Relaxed structures from a DFT study of interstitial H near the interface of amorphous HfO2 on monolayer WSe2

They can include metastable forms and reference structures, such as a clean host or a free molecule. Learned potentials proposed many of the starting structures, and made any amorphous part.

A periodic cell (H9Hf50O104Se32W16, charge +1), relaxed in r2SCAN+rVV10:
211
Lattice="13.1978 0 0 0 11.4296 0 0 0 20.1295" pbc="T T T"
Se 8.651 0.663 1.544
Se 6.967 3.513 1.528
Se 8.637 6.406 1.528
Se 2.004 0.655 1.622
Se 5.304 0.685 1.596
Se 11.944 0.664 1.588
Se 0.375 3.514 1.591
Se 3.634 3.485 1.606
Se 10.314 3.511 1.551
Se 2.003 6.386 1.601
Se 5.271 6.381 1.554
Se 11.947 6.374 1.571
Se 0.376 9.238 1.592
Se 3.632 9.279 1.608
Se 6.994 9.268 1.556
Se 10.303 9.251 1.564
W 5.328 2.594 3.244
W 8.642 2.574 3.195
W 3.644 5.411 3.237
W 6.977 5.434 3.171
W 10.284 5.425 3.205
W 5.315 8.313 3.2
W 8.638 8.304 3.209
W 11.924 8.275 3.244
W 10.283 11.149 3.24
W 6.997 11.167 3.223
W 2.001 2.554 3.285
W 11.922 2.565 3.254
W 0.357 5.422 3.257
W 2.018 8.291 3.27
W 0.367 11.131 3.283
W 3.668 11.153 3.285
Se 7.018 3.552 4.843
Se 5.326 6.389 4.82
Se 8.617 6.38 4.842
Se 5.367 0.698 4.925
Se 8.635 0.689 4.893
Se 11.91 0.666 4.931
Se 0.344 3.532 4.936
Se 3.66 3.521 4.919
Se 10.258 3.534 4.89
Se 2.003 6.373 4.91
Se 11.898 6.374 4.915
Se 0.361 9.219 4.939
Se 3.693 9.229 4.926
Se 6.978 9.246 4.871
Se 10.27 9.238 4.906
Se 2.016 0.651 4.958
H 5.819 6.7 7.014
H 2.838 5.773 7.168
H 8.486 7.114 7.237
O 5.514 3.418 7.26
H 0.389 0.419 7.473
O 1.041 2.145 7.689
O 3.549 6.136 7.716
O 0.154 10.928 7.678
O 11.16 2.244 7.94
O 6.143 6.334 7.852
O 8.408 7.766 7.95
Hf 6.029 1.706 8.091
O 2.836 9.416 8.212
O 4.076 0.969 8.285
O 13.143 5.193 8.302
Hf 12.788 3.31 8.43
O 8.028 1.324 8.49
O 1.064 7.739 8.534
Hf 5.036 4.71 8.683
O 11.954 8.671 8.89
O 6.067 11.109 8.923
Hf 2.446 1.918 9.036
O 10.716 6.416 9.021
O 3.217 3.813 9.088
Hf 3.001 7.54 9.137
Hf 0.66 9.71 9.069
Hf 10.02 8.272 9.268
Hf 4.106 10.495 9.289
O 4.992 8.505 9.38
Hf 10.009 1.962 9.461
Hf 12.761 6.741 9.523
Hf 6.86 7.459 9.451
O 8.854 3.68 9.625
O 5.846 2.885 9.7
O 2.09 0.024 9.79
O 9.93 11.153 9.799
O 8.121 9.162 9.871
Hf 7.838 11.19 9.885
O 0.851 3.012 10.105
O 11.453 3.675 10.141
O 6.486 5.471 10.131
O 4.048 5.965 10.242
Hf 9.956 5.183 10.571
O 1.642 6.298 10.57
O 8.764 6.957 10.626
O 2.201 9.118 10.643
O 12.986 10.646 10.879
O 11.323 1.434 11.026
Hf 7.33 3.302 11.01
Hf 2.462 4.426 10.953
O 8.32 1.398 11.113
O 3.154 2.186 11.111
O 13.081 8.024 11.212
O 10.468 8.881 11.211
O 4.298 10.794 11.343
O 11.622 5.973 11.39
Hf 11.097 10.911 11.531
O 6.403 7.806 11.574
Hf 12.732 2.853 11.695
O 7.042 10.473 11.69
Hf 1.635 11.016 11.795
Hf 5.243 6.051 11.896
O 8.902 4.339 12.108
Hf 1.688 7.782 12.125
Hf 8.43 8.635 12.064
O 6.262 1.943 12.345
Hf 4.354 1.311 12.404
O 0.934 4.309 12.357
O 3.788 4.655 12.413
O 3.803 7.812 12.414
O 6.391 4.464 12.474
Hf 5.273 9.36 12.589
O 0.614 1.285 12.666
Hf 11.688 7.551 12.686
O 9.338 10.583 12.904
Hf 7.58 0.506 13.109
O 1.29 9.543 13.156
O 2.866 0.224 13.287
O 11.812 3.562 13.321
O 9.697 7.726 13.338
H 12.366 0.738 13.4
O 11.386 0.61 13.469
O 0.459 7.099 13.619
O 5.559 11.294 13.62
O 8.618 2.205 13.742
O 7.131 8.882 13.699
O 11.828 9.41 13.683
Hf 7.842 4.174 13.916
O 3.676 2.466 14.011
O 5.183 6.286 14.067
Hf 0.142 5.075 14.199
O 7.918 6.147 14.174
O 11.496 6.1 14.215
Hf 10.528 2.446 14.384
Hf 1.859 1.554 14.491
Hf 4.239 4.355 14.462
O 2.594 5.584 14.593
O 4.768 8.996 14.614
Hf 10.232 10.273 14.847
O 0.688 3.147 14.868
O 6.207 3.821 15.04
O 9.611 4.222 15.143
Hf 9.745 6.502 15.135
Hf 6.62 7.519 15.11
Hf 0.278 9.425 15.056
O 7.699 11.324 15.101
Hf 3.452 7.289 15.256
O 1.235 11.265 15.45
O 10.012 0.82 15.566
Hf 5.613 10.725 15.564
O 10.117 8.45 15.811
O 2.006 8.594 15.762
O 11.942 10.522 15.956
O 11.522 2.628 16.179
O 0.021 5.213 16.213
O 5.155 7.106 16.405
O 2.272 2.109 16.503
O 4.204 4.007 16.548
O 7.973 6.872 16.457
O 6.082 1.139 16.633
O 6.652 9.34 16.6
O 12.799 8.1 16.807
O 4.006 11.09 16.807
Hf 8.292 0.818 16.941
O 8.127 2.891 16.886
Hf 0.258 3.237 16.956
Hf 6.184 3.408 17.061
O 10.253 5.855 17.061
O 2.918 6.595 17.077
O 9.618 10.613 17.238
Hf 11.372 0.612 17.308
Hf 10.095 3.754 17.33
Hf 1.938 0.171 17.425
O 0.085 1.21 17.671
Hf 1.667 8.041 17.829
Hf 10.761 8.882 17.752
Hf 12.35 6.141 17.925
O 6.424 5.157 18.025
O 9.951 1.755 18.121
Hf 3.218 3.129 18.125
O 11.907 4.132 18.222
Hf 4.708 6.497 18.235
Hf 8.119 6.456 18.346
O 1.362 9.975 18.32
Hf 5.088 0.511 18.424
O 1.424 3.772 18.436
O 7.298 0.058 18.557
O 8.843 8.373 18.596
Hf 7.071 9.451 18.56
O 5.237 2.591 18.653
O 11.766 10.469 18.693
O 3.122 1.139 18.8
O 8.993 4.62 18.945
O 0.778 6.675 18.882
O 11.241 7.424 18.939
O 6.427 7.509 18.916
O 3.576 8.119 18.903
H 12.716 10.319 18.88
H 4.086 8.949 19.133
O 3.625 4.99 19.159
O 5.237 10.094 19.152
H 2.703 5.294 19.281
H 8.492 4.027 19.523

A periodic cell (H9Hf50O104Se32W16, net moment 1 μB), relaxed in r2SCAN+rVV10:
211
Lattice="13.1978 0 0 0 11.4296 0 0 0 20.1295" pbc="T T T"
Se 5.322 0.69 1.503
Se 8.641 0.65 1.548
Se 6.961 3.502 1.527
Se 10.315 3.502 1.543
Se 5.273 6.379 1.538
Se 8.637 6.404 1.509
Se 6.995 9.273 1.55
Se 2.018 0.631 1.629
Se 11.947 0.661 1.567
Se 0.379 3.502 1.582
Se 3.64 3.467 1.604
Se 2.01 6.368 1.589
Se 11.949 6.36 1.565
Se 0.374 9.223 1.579
Se 10.307 9.246 1.55
Se 3.625 9.292 1.615
W 5.327 2.518 3.236
W 8.647 2.567 3.187
W 11.924 2.553 3.244
W 0.364 5.41 3.25
W 3.656 5.406 3.226
W 6.981 5.444 3.159
W 10.278 5.418 3.194
W 5.313 8.306 3.187
W 8.65 8.297 3.196
W 11.923 8.265 3.233
W 10.301 11.138 3.227
W 6.937 11.193 3.218
W 1.999 2.541 3.276
W 2.001 8.269 3.257
W 0.346 11.11 3.269
W 3.758 11.194 3.27
Se 7.013 3.538 4.827
Se 5.332 6.389 4.812
Se 8.618 6.378 4.835
Se 2.031 0.625 4.931
Se 8.629 0.677 4.877
Se 11.912 0.661 4.929
Se 0.346 3.518 4.929
Se 3.665 3.504 4.9
Se 10.259 3.527 4.879
Se 2.013 6.359 4.903
Se 11.896 6.362 4.903
Se 0.358 9.205 4.927
Se 3.691 9.238 4.903
Se 6.977 9.245 4.853
Se 10.272 9.232 4.896
Se 5.406 0.712 5.012
H 2.935 5.877 7.037
H 5.876 6.669 6.99
H 8.491 7.154 7.208
O 5.505 3.428 7.252
H 0.405 0.419 7.444
O 1.059 2.15 7.685
O 3.566 6.15 7.722
O 0.163 10.938 7.682
O 6.176 6.322 7.847
O 11.174 2.243 7.937
O 8.416 7.784 7.941
Hf 6.049 1.692 8.024
O 2.841 9.424 8.217
O 4.092 0.975 8.286
O 13.148 5.199 8.308
Hf 12.802 3.312 8.413
O 8.046 1.326 8.484
O 1.071 7.745 8.532
Hf 5.051 4.705 8.676
O 11.961 8.68 8.886
O 6.081 11.112 8.907
Hf 2.463 1.924 9.029
O 10.722 6.426 9.015
O 3.229 3.817 9.093
Hf 3.009 7.542 9.126
Hf 0.672 9.717 9.062
Hf 10.027 8.281 9.257
Hf 4.122 10.502 9.282
Hf 10.016 1.965 9.45
Hf 6.869 7.463 9.438
O 5.004 8.511 9.371
Hf 12.766 6.748 9.517
O 8.863 3.684 9.617
O 5.873 2.89 9.671
O 2.101 0.032 9.789
O 9.938 11.154 9.793
O 8.129 9.169 9.87
Hf 7.843 11.198 9.877
O 0.859 3.017 10.096
O 11.461 3.68 10.132
O 6.494 5.481 10.134
O 4.054 5.978 10.236
Hf 9.962 5.187 10.56
O 1.648 6.305 10.568
O 8.77 6.963 10.614
O 2.203 9.129 10.647
Hf 2.469 4.434 10.944
O 12.99 10.652 10.873
O 11.326 1.438 11.02
Hf 7.328 3.3 10.992
O 8.326 1.401 11.108
O 3.163 2.192 11.11
O 13.085 8.03 11.209
O 10.474 8.885 11.205
O 4.317 10.797 11.336
O 11.627 5.977 11.382
Hf 11.101 10.915 11.524
O 6.41 7.812 11.569
Hf 12.737 2.859 11.68
O 7.049 10.477 11.688
Hf 1.637 11.018 11.788
Hf 5.252 6.057 11.887
O 8.907 4.35 12.098
Hf 1.696 7.787 12.12
Hf 8.435 8.638 12.055
O 6.267 1.942 12.335
O 0.939 4.312 12.349
Hf 4.361 1.309 12.395
O 3.794 4.664 12.405
O 3.81 7.82 12.416
O 6.392 4.462 12.465
Hf 5.284 9.364 12.591
O 0.619 1.29 12.658
Hf 11.694 7.554 12.68
O 9.345 10.586 12.901
Hf 7.586 0.508 13.105
O 1.291 9.547 13.153
O 2.872 0.224 13.277
O 11.818 3.565 13.31
O 9.702 7.722 13.326
H 12.373 0.744 13.39
O 11.393 0.613 13.461
O 0.466 7.099 13.611
O 5.567 11.297 13.624
O 8.624 2.209 13.731
O 7.141 8.882 13.695
O 11.832 9.41 13.68
Hf 7.848 4.179 13.901
O 3.685 2.469 14.002
O 5.194 6.29 14.062
Hf 0.147 5.077 14.189
O 7.923 6.15 14.171
O 11.503 6.1 14.205
Hf 10.534 2.45 14.373
Hf 1.868 1.557 14.482
Hf 4.252 4.358 14.452
O 2.605 5.585 14.585
O 4.779 9 14.616
Hf 10.236 10.281 14.845
O 0.695 3.148 14.856
O 6.217 3.819 15.029
O 9.615 4.223 15.129
Hf 9.752 6.502 15.128
Hf 6.632 7.525 15.116
Hf 0.284 9.429 15.052
O 7.71 11.328 15.097
Hf 3.464 7.289 15.25
O 1.246 11.269 15.441
O 10.019 0.828 15.557
Hf 5.623 10.727 15.573
O 2.015 8.594 15.749
O 10.122 8.452 15.8
O 11.951 10.533 15.943
O 11.53 2.634 16.166
O 0.03 5.215 16.202
O 5.164 7.104 16.402
O 2.278 2.114 16.491
O 4.212 4.01 16.535
O 7.987 6.863 16.458
O 6.094 1.141 16.636
O 6.667 9.338 16.598
O 12.805 8.107 16.792
O 4.013 11.098 16.803
Hf 8.301 0.822 16.938
O 8.137 2.893 16.875
Hf 0.268 3.237 16.945
O 10.28 5.849 17.039
Hf 6.194 3.415 17.053
O 2.926 6.597 17.068
O 9.632 10.616 17.219
Hf 11.383 0.615 17.3
Hf 10.103 3.756 17.32
Hf 1.957 0.174 17.416
O 0.094 1.214 17.659
Hf 10.767 8.88 17.743
Hf 1.675 8.044 17.819
Hf 12.359 6.135 17.917
O 6.429 5.162 18.017
O 9.96 1.756 18.11
Hf 3.227 3.137 18.119
O 11.917 4.127 18.212
Hf 4.712 6.501 18.237
O 1.369 9.979 18.301
Hf 5.104 0.522 18.443
O 1.431 3.785 18.418
Hf 8.12 6.459 18.356
O 7.311 0.057 18.552
O 5.243 2.607 18.639
O 8.85 8.376 18.581
Hf 7.075 9.455 18.572
O 11.772 10.468 18.679
O 3.131 1.149 18.789
O 9.004 4.623 18.929
O 0.785 6.681 18.869
O 11.245 7.419 18.922
O 6.432 7.511 18.909
O 3.577 8.122 18.89
H 12.718 10.321 18.883
H 4.084 8.951 19.133
O 5.235 10.087 19.12
O 3.636 4.99 19.151
H 2.72 5.295 19.307
H 8.531 4.038 19.54

A periodic cell (H9Hf50O104Se32W16, charge -1), relaxed in r2SCAN+rVV10:
211
Lattice="13.1978 0 0 0 11.4296 0 0 0 20.1295" pbc="T T T"
Se 6.967 3.506 1.536
Se 10.317 3.504 1.548
Se 8.637 6.399 1.53
Se 2.01 0.646 1.626
Se 5.307 0.679 1.609
Se 8.654 0.655 1.552
Se 11.95 0.662 1.599
Se 0.381 3.507 1.585
Se 3.644 3.482 1.612
Se 2.014 6.379 1.599
Se 5.276 6.372 1.564
Se 11.949 6.37 1.56
Se 0.38 9.234 1.591
Se 10.302 9.246 1.571
Se 3.637 9.271 1.619
Se 6.991 9.261 1.57
W 8.647 2.57 3.198
W 0.364 5.416 3.25
W 3.648 5.405 3.246
W 6.981 5.426 3.18
W 10.287 5.419 3.2
W 5.317 8.302 3.212
W 8.641 8.295 3.216
W 11.927 8.267 3.241
W 10.288 11.143 3.246
W 7 11.16 3.234
W 2.006 2.549 3.283
W 5.33 2.588 3.255
W 11.927 2.565 3.257
W 2.021 8.28 3.271
W 0.373 11.125 3.29
W 3.669 11.146 3.294
Se 5.331 6.378 4.836
Se 8.625 6.371 4.848
Se 5.365 0.691 4.934
Se 8.642 0.686 4.9
Se 11.916 0.665 4.938
Se 0.355 3.527 4.937
Se 3.659 3.514 4.926
Se 7.023 3.545 4.855
Se 10.262 3.535 4.888
Se 2.003 6.365 4.915
Se 11.904 6.364 4.911
Se 0.362 9.207 4.935
Se 3.691 9.22 4.934
Se 6.983 9.238 4.883
Se 10.277 9.23 4.909
Se 2.018 0.651 4.964
H 5.849 6.706 7.064
O 5.472 3.446 7.245
H 2.823 5.632 7.289
H 8.535 7.024 7.346
H 0.458 0.402 7.454
O 0.308 10.865 7.478
O 3.585 6.098 7.662
O 0.955 2.055 7.763
O 10.936 2.55 7.763
O 6.175 6.325 7.892
O 8.441 7.738 7.992
Hf 5.95 1.739 8.103
O 2.855 9.403 8.154
O 4.015 0.969 8.288
O 7.948 1.401 8.435
O 1.089 7.627 8.444
O 13.07 5.021 8.462
Hf 12.678 3.124 8.586
Hf 5.016 4.724 8.709
O 11.983 8.598 8.794
Hf 0.742 9.644 8.903
O 6.037 11.144 8.917
O 3.176 3.828 9.049
O 10.695 6.404 9.042
Hf 2.402 1.907 9.112
Hf 3.015 7.517 9.119
Hf 9.911 2.076 9.318
Hf 10.062 8.28 9.303
O 5.026 8.501 9.327
Hf 4.07 10.493 9.315
Hf 12.779 6.694 9.52
Hf 6.867 7.507 9.488
O 8.738 3.783 9.603
O 9.858 11.306 9.638
O 5.805 2.927 9.703
O 8.148 9.228 9.835
O 2.155 0.023 9.928
Hf 7.813 11.252 9.867
O 11.872 1.417 10.084
O 0.868 3.005 10.197
O 6.502 5.516 10.195
O 4.067 5.999 10.226
O 11.256 3.673 10.277
O 1.646 6.271 10.536
O 2.285 9.006 10.545
O 13.002 10.556 10.464
Hf 9.904 5.217 10.6
O 8.822 7.066 10.728
Hf 7.288 3.326 11.037
Hf 2.417 4.39 10.967
O 8.345 1.477 11.081
O 3.252 2.29 11.094
O 13.121 8.02 11.191
O 10.538 9.043 11.2
Hf 11.264 11.206 11.206
O 4.488 10.762 11.31
O 11.578 6.029 11.407
O 6.423 7.86 11.587
Hf 12.631 2.806 11.743
O 7.132 10.509 11.702
Hf 5.246 6.083 11.9
Hf 1.244 11.012 11.902
O 8.854 4.333 12.133
Hf 1.753 7.762 12.095
Hf 8.504 8.796 12.072
Hf 4.335 1.23 12.337
O 6.258 1.905 12.315
O 0.907 4.311 12.351
O 3.765 4.726 12.412
O 3.851 7.807 12.45
O 11.11 1.474 12.46
O 6.33 4.448 12.542
O 0.73 1.454 12.637
Hf 5.318 9.375 12.598
H 12.641 10.991 12.626
Hf 11.743 7.61 12.667
O 9.386 10.655 12.942
Hf 7.632 0.537 13.139
O 2.821 0.18 13.173
O 1.329 9.453 13.178
O 11.83 3.763 13.372
O 9.758 8.013 13.494
O 0.511 7.02 13.55
O 5.578 11.289 13.628
O 7.196 8.953 13.725
O 8.591 2.241 13.838
O 11.948 9.256 13.927
O 3.712 2.428 13.984
Hf 7.857 4.213 13.95
Hf 0.106 5.053 14.145
O 7.986 6.213 14.123
O 5.248 6.304 14.079
Hf 10.584 2.4 14.175
O 11.487 6.198 14.209
Hf 1.881 1.542 14.433
Hf 4.29 4.322 14.405
O 2.696 5.554 14.626
O 4.844 8.988 14.632
Hf 10.271 9.97 14.783
O 0.718 3.128 14.851
O 10.688 0.555 15.024
O 7.663 0.039 15.143
O 6.239 3.849 15.088
Hf 6.646 7.541 15.078
O 9.611 4.269 15.158
Hf 9.772 6.486 15.165
Hf 0.37 9.321 15.18
Hf 3.531 7.263 15.257
O 1.199 11.256 15.424
Hf 5.618 10.751 15.562
O 2.206 8.646 15.791
O 10.136 8.312 16.005
O 11.494 2.624 16.094
O 13.186 5.158 16.173
O 11.969 10.144 16.276
O 5.213 7.123 16.434
O 2.29 2.077 16.48
O 4.219 3.994 16.546
O 7.935 6.854 16.463
O 6.666 9.386 16.625
O 6.033 1.152 16.704
O 13.132 7.839 16.687
O 3.998 11.085 16.803
O 8.096 2.886 16.915
Hf 0.232 3.218 16.904
O 9.569 10.688 16.912
Hf 11.413 0.593 17.021
Hf 8.219 0.801 17.024
Hf 6.161 3.387 17.087
O 10.188 5.849 17.132
O 2.971 6.539 17.081
Hf 10.093 3.736 17.243
Hf 1.912 0.134 17.383
O 0.067 1.173 17.599
Hf 1.726 7.966 17.835
Hf 10.658 9.015 17.841
O 9.945 1.663 17.91
Hf 12.398 6.161 17.851
Hf 3.184 3.106 18.084
O 6.456 5.126 18.071
O 11.893 4.125 18.159
Hf 4.731 6.432 18.228
Hf 8.154 6.423 18.324
O 1.398 9.916 18.268
Hf 5.019 0.506 18.442
O 1.395 3.74 18.405
O 7.29 0.033 18.615
O 8.818 8.427 18.638
Hf 6.983 9.408 18.585
O 5.191 2.578 18.694
O 3.074 1.114 18.797
O 11.451 10.709 18.794
O 9.002 4.576 18.942
O 0.801 6.598 18.899
O 6.441 7.469 18.942
O 11.366 7.549 18.856
O 3.62 8.024 18.978
O 3.601 4.953 19.164
H 2.68 5.275 19.247
H 4.103 8.871 19.186
O 5.185 10.089 19.19
H 12.341 10.612 19.163
H 8.445 3.984 19.465

A periodic cell (H9Hf50O104Se32W16, charge -1), relaxed in r2SCAN+rVV10:
211
Lattice="13.1978 0 0 0 11.4296 0 0 0 20.1295" pbc="T T T"
Se 7.004 3.544 1.548
Se 8.675 6.433 1.54
Se 2.049 0.683 1.632
Se 5.346 0.716 1.619
Se 8.689 0.696 1.559
Se 11.985 0.695 1.594
Se 0.419 3.545 1.59
Se 3.683 3.52 1.62
Se 10.351 3.542 1.557
Se 2.052 6.418 1.606
Se 5.316 6.411 1.573
Se 11.988 6.407 1.572
Se 0.42 9.27 1.597
Se 3.678 9.311 1.624
Se 7.035 9.299 1.574
Se 10.343 9.283 1.573
W 8.682 2.608 3.211
W 7.019 5.462 3.192
W 10.326 5.457 3.211
W 5.359 8.344 3.218
W 8.681 8.333 3.223
W 11.968 8.307 3.25
W 7.04 11.196 3.243
W 10.327 11.181 3.25
W 2.043 2.586 3.289
W 5.368 2.627 3.265
W 11.965 2.599 3.26
W 3.686 5.443 3.253
W 0.402 5.453 3.258
W 2.06 8.322 3.279
W 0.408 11.162 3.291
W 3.707 11.184 3.303
Se 5.367 6.421 4.842
Se 5.404 0.727 4.942
Se 8.683 0.722 4.908
Se 11.953 0.702 4.941
Se 0.392 3.563 4.941
Se 3.693 3.553 4.932
Se 7.057 3.583 4.872
Se 10.303 3.571 4.896
Se 2.04 6.406 4.919
Se 8.665 6.41 4.857
Se 11.944 6.403 4.919
Se 0.402 9.25 4.947
Se 3.732 9.259 4.942
Se 7.024 9.275 4.891
Se 10.316 9.269 4.915
Se 2.051 0.686 4.971
H 5.886 6.543 7.036
O 5.435 3.444 7.267
H 2.803 5.583 7.256
H 8.402 7.024 7.354
H 0.362 0.302 7.547
O 0.928 2.043 7.738
O 3.541 6.036 7.683
O 0.094 10.809 7.701
O 10.91 2.438 7.773
O 6.182 6.216 7.9
O 8.313 7.736 8.002
Hf 5.933 1.713 8.076
O 3.966 0.967 8.237
O 2.754 9.397 8.153
O 7.924 1.325 8.407
O 13.015 4.95 8.45
O 1.029 7.594 8.512
Hf 12.624 3.057 8.597
Hf 5 4.675 8.772
O 11.895 8.578 8.836
O 10.598 6.369 8.948
O 5.968 11.17 8.942
Hf 2.365 1.894 9.076
Hf 3.009 7.527 9.051
Hf 0.615 9.576 9.092
O 3.155 3.829 9.178
O 5.022 8.624 9.181
Hf 9.866 1.975 9.328
Hf 9.952 8.246 9.299
Hf 4.015 10.495 9.266
Hf 12.661 6.634 9.456
Hf 6.715 7.474 9.479
O 8.705 3.698 9.574
O 5.769 2.849 9.707
O 9.793 11.196 9.673
O 2.068 11.421 9.834
O 8.057 9.178 9.864
Hf 7.743 11.214 9.88
O 4.379 6.337 10.093
O 11.789 1.29 10.151
O 0.784 2.879 10.205
O 11.2 3.564 10.281
O 6.541 5.349 10.258
Hf 9.85 5.148 10.514
O 1.848 6.181 10.561
O 2.261 9.019 10.569
O 8.808 7.022 10.728
O 13.007 10.492 10.875
Hf 7.245 3.317 11.046
O 8.308 1.438 11.057
O 3.139 2.153 11.121
Hf 2.281 4.251 11.061
O 13.152 7.921 11.087
O 10.513 8.965 11.186
O 11.583 5.941 11.266
O 4.281 10.74 11.331
Hf 11.129 11.115 11.3
O 6.38 7.851 11.562
O 6.991 10.495 11.684
Hf 12.543 2.611 11.767
Hf 1.58 10.934 11.846
Hf 5.256 6.07 11.909
O 8.794 4.37 12.082
Hf 1.773 7.673 12.078
Hf 8.425 8.746 12.051
O 6.224 1.874 12.279
O 3.75 4.746 12.317
Hf 4.337 1.234 12.377
O 0.827 4.081 12.404
O 10.993 1.395 12.538
O 3.836 7.797 12.477
O 6.254 4.386 12.627
Hf 11.735 7.516 12.552
Hf 5.263 9.368 12.622
O 0.622 1.173 12.667
O 9.268 10.643 12.827
Hf 7.585 0.513 13.134
O 1.346 9.397 13.168
H 11.665 10.734 13.161
O 2.871 0.16 13.302
O 11.726 3.651 13.343
O 0.526 6.743 13.342
O 9.795 8.088 13.445
O 5.535 11.284 13.635
O 7.142 8.94 13.69
O 8.485 2.272 13.77
O 3.686 2.462 13.949
Hf 7.887 4.281 13.94
Hf 13.153 4.947 14.119
O 11.397 6.107 14.077
O 5.3 6.343 14.063
O 8.036 6.29 14.079
O 12.125 8.8 14.055
Hf 10.458 2.354 14.242
Hf 4.404 4.305 14.377
Hf 1.856 1.535 14.455
Hf 10.478 9.975 14.507
O 2.836 5.505 14.649
O 4.823 8.99 14.665
O 0.642 3.076 14.859
O 6.331 3.94 15.146
O 9.601 4.245 15.146
Hf 6.672 7.565 15.104
O 7.604 11.427 15.134
Hf 9.797 6.562 15.156
Hf 0.424 9.379 15.2
O 10.164 0.591 15.289
Hf 3.571 7.222 15.285
O 1.303 11.264 15.47
Hf 5.614 10.754 15.585
O 2.147 8.532 15.808
O 10.136 8.435 15.921
O 11.973 10.404 15.95
O 11.496 2.577 16.085
O 13.155 5.194 16.141
O 5.252 7.08 16.446
O 2.308 2.098 16.467
O 4.287 3.937 16.51
O 7.978 6.821 16.453
O 6.698 9.368 16.612
O 6.04 1.18 16.682
O 12.974 8.035 16.842
Hf 8.325 0.779 16.948
O 8.155 2.854 16.905
Hf 0.239 3.225 16.916
O 4.02 11.083 16.853
Hf 11.395 0.576 17.149
Hf 6.226 3.389 17.117
O 10.28 5.864 17.052
O 3.005 6.547 17.131
Hf 10.123 3.734 17.236
Hf 1.961 0.19 17.425
O 9.615 10.685 17.419
O 0.091 1.208 17.615
Hf 10.746 8.946 17.792
Hf 12.391 6.156 17.887
Hf 1.748 7.986 17.867
O 10.001 1.742 18.008
Hf 3.237 3.136 18.063
O 6.472 5.139 18.117
O 11.924 4.119 18.165
Hf 8.171 6.444 18.339
Hf 4.776 6.478 18.272
O 1.417 9.952 18.28
O 1.446 3.796 18.361
Hf 5.093 0.529 18.452
O 7.284 0.096 18.564
O 8.869 8.375 18.63
Hf 7.107 9.469 18.562
O 5.236 2.602 18.716
O 11.851 10.507 18.653
O 3.119 1.169 18.811
H 12.808 10.338 18.776
O 9.054 4.609 18.918
O 0.821 6.619 18.904
O 11.282 7.439 18.915
O 6.483 7.524 18.935
O 3.643 8.094 18.972
O 3.654 4.967 19.171
H 2.729 5.281 19.233
H 4.157 8.933 19.166
O 5.276 10.098 19.187
H 8.534 4.004 19.463
